Relaxed surfaces of Pd2Sb (Cmc21)

Miller indices refer to the conventional cell with roughly a = 3.5 Å, b = 17.6 Å, c = 7.0 Å. A slab's termination, or an adsorbate's site, needn't be the most stable one. Unless it was free, the lattice is the bulk crystal's, which may come from another functional.

A (010) slab with O added as an adsorbate (1 O, 16 Pd and 8 Sb atoms), relaxed in RPBE with the first 12 atoms held:
25
Lattice="6.9708 0 0 0 7.0961 0 0 0 21.6129" pbc="T T F"
Sb 0 1.568 6.002
Sb 3.485 1.568 6.002
Pd 1.743 6.698 6.513
Pd 5.228 6.698 6.513
Pd 0 4.263 6.584
Pd 3.485 4.263 6.584
Pd 1.743 2.301 8.032
Pd 5.228 2.301 8.032
Sb 1.743 4.931 8.525
Sb 5.228 4.931 8.525
Pd 0 0.044 8.843
Pd 3.485 0.044 8.843
Pd 0.008 3.587 10.269
Pd 3.478 3.587 10.269
Sb 5.228 1.345 10.598
Sb 1.743 1.42 10.589
Pd 1.743 5.872 11.013
Pd 5.228 5.814 11.121
Pd 0.063 0.647 12.549
Pd 3.422 0.647 12.549
Pd 5.228 3.038 12.563
Pd 1.743 3.155 12.661
Sb 3.546 5.105 13.181
Sb 6.911 5.105 13.181
O 5.228 4.839 14.403

A (010) slab with O added as an adsorbate (1 O, 16 Pd and 8 Sb atoms), relaxed in RPBE with the first 12 atoms held:
25
Lattice="6.9708 0 0 0 7.0961 0 0 0 21.6129" pbc="T T F"
Sb 0 1.568 6.002
Sb 3.485 1.568 6.002
Pd 1.743 6.698 6.513
Pd 5.228 6.698 6.513
Pd 0 4.263 6.584
Pd 3.485 4.263 6.584
Pd 1.743 2.301 8.032
Pd 5.228 2.301 8.032
Sb 1.743 4.931 8.525
Sb 5.228 4.931 8.525
Pd 0 0.044 8.843
Pd 3.485 0.044 8.843
Pd 6.963 3.518 10.156
Pd 3.529 3.551 10.315
Sb 1.721 1.303 10.586
Sb 5.261 1.386 10.638
Pd 1.565 5.762 11.125
Pd 5.406 5.837 11.061
Pd 3.494 0.592 12.472
Pd 1.571 3.089 12.495
Pd 6.954 0.67 12.625
Pd 5.528 3.255 12.644
Sb 3.474 4.981 12.892
Sb 0.227 5.242 13.561
O 2.136 4.999 14.456

A (010) slab with O added as an adsorbate (1 O, 16 Pd and 8 Sb atoms), relaxed in RPBE with the first 12 atoms held:
25
Lattice="6.9708 0 0 0 7.0961 0 0 0 21.6129" pbc="T T F"
Sb 0 1.568 6.002
Sb 3.485 1.568 6.002
Pd 1.743 6.698 6.513
Pd 5.228 6.698 6.513
Pd 0 4.263 6.584
Pd 3.485 4.263 6.584
Pd 1.743 2.301 8.032
Pd 5.228 2.301 8.032
Sb 1.743 4.931 8.525
Sb 5.228 4.931 8.525
Pd 0 0.044 8.843
Pd 3.485 0.044 8.843
Pd 3.485 3.492 10.149
Pd 0 3.583 10.261
Sb 1.721 1.362 10.611
Sb 5.25 1.362 10.611
Pd 1.865 5.811 11.102
Pd 5.106 5.811 11.102
Pd 0 0.725 12.537
Pd 3.485 0.744 12.552
Pd 1.96 3.221 12.598
Pd 5.011 3.221 12.598
Sb 0 4.949 12.949
Sb 3.485 5.267 13.357
O 0 6.368 14.254

A (010) slab (16 Pd and 8 Sb atoms), relaxed in RPBE with the first 12 atoms held:
24
Lattice="6.9708 0 0 0 7.0961 0 0 0 21.6129" pbc="T T F"
Sb 0 1.568 6.002
Sb 3.485 1.568 6.002
Pd 1.743 6.698 6.513
Pd 5.228 6.698 6.513
Pd 0 4.263 6.584
Pd 3.485 4.263 6.584
Pd 1.743 2.301 8.032
Pd 5.228 2.301 8.032
Sb 1.743 4.931 8.525
Sb 5.228 4.931 8.525
Pd 0 0.044 8.843
Pd 3.485 0.044 8.843
Pd 6.969 3.569 10.204
Pd 3.482 3.602 10.304
Sb 1.73 1.376 10.595
Sb 5.239 1.376 10.593
Pd 1.663 5.842 11.086
Pd 5.3 5.842 11.083
Pd 3.486 0.693 12.507
Pd 6.967 0.713 12.566
Pd 1.619 3.17 12.583
Pd 5.344 3.171 12.581
Sb 3.481 5.063 13.012
Sb 6.966 5.178 13.243
